Relaxed structures: YIn6

The outermost plane of In on both faces of a (100) film of YIn6 was replaced by Zn, Ga or Sn. The film has 21 atoms in its cell. They relaxed, at the in-plane lattice that an earlier step gave it.

A (100) film of YIn6, about 10 Å thick, relaxed in PBEsol:
21
Lattice="6.541 0 0 0 8.3789 0 0 0 21.7438" pbc="T T F"
In 5.837 2.912 6.516
In 0.704 5.467 6.516
In 3.44 1.358 7.389
In 3.101 7.021 7.389
Y 0 0 7.984
In 1.332 2.89 8.682
In 5.209 5.489 8.682
In 4.363 2.906 9.712
In 2.178 5.473 9.712
Y 3.271 0 10.872
In 0 1.378 10.872
In 0 7 10.872
In 2.178 2.906 12.032
In 4.363 5.473 12.032
In 5.209 2.89 13.062
In 1.332 5.489 13.062
Y 0 0 13.759
In 3.101 1.358 14.354
In 3.44 7.021 14.354
In 0.704 2.912 15.228
In 5.837 5.467 15.228

A (100) film of YIn6, about 10 Å thick, relaxed in r2SCAN:
21
Lattice="6.541 0 0 0 8.3789 0 0 0 21.7438" pbc="T T F"
In 5.898 2.881 6.372
In 0.643 5.498 6.372
In 3.459 1.365 7.321
In 3.082 7.014 7.321
Y 0 0 7.937
In 1.325 2.901 8.637
In 5.216 5.478 8.637
In 4.352 2.901 9.668
In 2.189 5.478 9.668
Y 3.271 0 10.872
In 0 1.393 10.872
In 0 6.986 10.872
In 2.189 2.901 12.076
In 4.352 5.478 12.076
In 5.216 2.901 13.107
In 1.325 5.478 13.107
Y 0 0 13.807
In 3.082 1.365 14.423
In 3.459 7.014 14.423
In 0.643 2.881 15.372
In 5.898 5.498 15.372

A (100) film of YIn6, about 10 Å thick, with Zn for the outermost In, relaxed in PBEsol:
21
Lattice="6.541 0 0 0 8.3789 0 0 0 21.7117" pbc="T T F"
Zn 5.77 3.154 7.154
Zn 0.771 5.225 7.154
In 3.676 1.333 7.377
In 2.865 7.046 7.377
Y 0 0 7.937
In 1.505 2.776 8.614
In 5.036 5.603 8.614
In 4.397 2.961 9.775
In 2.144 5.418 9.775
Y 3.271 0 10.856
In 0 1.389 10.856
In 0 6.989 10.856
In 2.144 2.961 11.936
In 4.397 5.418 11.936
In 5.036 2.776 13.097
In 1.505 5.603 13.097
Y 0 0 13.774
In 2.865 1.333 14.335
In 3.676 7.046 14.335
Zn 0.771 3.154 14.558
Zn 5.77 5.225 14.558

A (100) film of YIn6, about 10 Å thick, with Zn for the outermost In, relaxed in r2SCAN:
21
Lattice="6.541 0 0 0 8.3789 0 0 0 21.7117" pbc="T T F"
Zn 5.765 3.172 7.053
Zn 0.776 5.207 7.053
In 3.644 1.349 7.301
In 2.897 7.03 7.301
Y 0 0 7.886
In 1.483 2.793 8.598
In 5.058 5.586 8.598
In 4.395 2.945 9.728
In 2.146 5.434 9.728
Y 3.271 0 10.856
In 0 1.387 10.856
In 0 6.992 10.856
In 2.146 2.945 11.984
In 4.395 5.434 11.984
In 5.058 2.793 13.114
In 1.483 5.586 13.114
Y 0 0 13.826
In 2.897 1.349 14.411
In 3.644 7.03 14.411
Zn 0.776 3.172 14.659
Zn 5.765 5.207 14.659

A (100) film of YIn6, about 10 Å thick, with Ga for the outermost In, relaxed in PBEsol:
21
Lattice="6.541 0 0 0 8.3789 0 0 0 21.7117" pbc="T T F"
Ga 5.782 3.115 6.97
Ga 0.759 5.264 6.97
In 3.609 1.34 7.351
In 2.932 7.039 7.351
Y 0 0 7.954
In 1.471 2.799 8.607
In 5.07 5.579 8.607
In 4.395 2.947 9.764
In 2.146 5.432 9.764
Y 3.271 0 10.856
In 0 1.369 10.856
In 0 7.01 10.856
In 2.146 2.947 11.948
In 4.395 5.432 11.948
In 5.07 2.799 13.105
In 1.471 5.579 13.105
Y 0 0 13.758
In 2.932 1.34 14.361
In 3.609 7.039 14.361
Ga 0.759 3.115 14.742
Ga 5.782 5.264 14.742

A (100) film of YIn6, about 10 Å thick, with Ga for the outermost In, relaxed in r2SCAN:
21
Lattice="6.541 0 0 0 8.3789 0 0 0 21.7117" pbc="T T F"
Ga 5.803 3.106 6.917
Ga 0.738 5.273 6.917
In 3.588 1.356 7.254
In 2.953 7.023 7.254
Y 0 0 7.909
In 1.475 2.811 8.575
In 5.066 5.568 8.575
In 4.384 2.933 9.727
In 2.157 5.446 9.727
Y 3.271 0 10.856
In 0 1.377 10.856
In 0 7.002 10.856
In 2.157 2.933 11.985
In 4.384 5.446 11.985
In 5.066 2.811 13.137
In 1.475 5.568 13.137
Y 0 0 13.803
In 2.953 1.356 14.458
In 3.588 7.023 14.458
Ga 0.738 3.106 14.794
Ga 5.803 5.273 14.794

A (100) film of YIn6, about 10 Å thick, with Sn for the outermost In, relaxed in PBEsol:
21
Lattice="6.541 0 0 0 8.3789 0 0 0 21.7117" pbc="T T F"
Sn 6.187 2.75 6.346
Sn 0.354 5.629 6.346
In 3.488 1.374 7.362
In 3.053 7.005 7.362
Y 0 0 7.838
In 1.341 2.897 8.731
In 5.2 5.482 8.731
In 4.401 2.902 9.653
In 2.14 5.477 9.653
Y 3.271 0 10.856
In 0 1.36 10.856
In 0 7.019 10.856
In 2.14 2.902 12.059
In 4.401 5.477 12.059
In 5.2 2.897 12.981
In 1.341 5.482 12.981
Y 0 0 13.874
In 3.053 1.374 14.35
In 3.488 7.005 14.35
Sn 0.354 2.75 15.366
Sn 6.187 5.629 15.366

A (100) film of YIn6, about 10 Å thick, with Sn for the outermost In, relaxed in r2SCAN:
21
Lattice="6.541 0 0 0 8.3789 0 0 0 21.7117" pbc="T T F"
Sn 6.269 2.741 6.217
Sn 0.272 5.638 6.217
In 3.511 1.377 7.33
In 3.03 7.002 7.33
Y 0 0 7.763
In 1.325 2.906 8.691
In 5.216 5.473 8.691
In 4.389 2.909 9.644
In 2.152 5.47 9.644
Y 3.271 0 10.856
In 0 1.365 10.856
In 0 7.014 10.856
In 2.152 2.909 12.068
In 4.389 5.47 12.068
In 5.216 2.906 13.021
In 1.325 5.473 13.021
Y 0 0 13.949
In 3.03 1.377 14.382
In 3.511 7.002 14.382
Sn 0.272 2.741 15.495
Sn 6.269 5.638 15.495
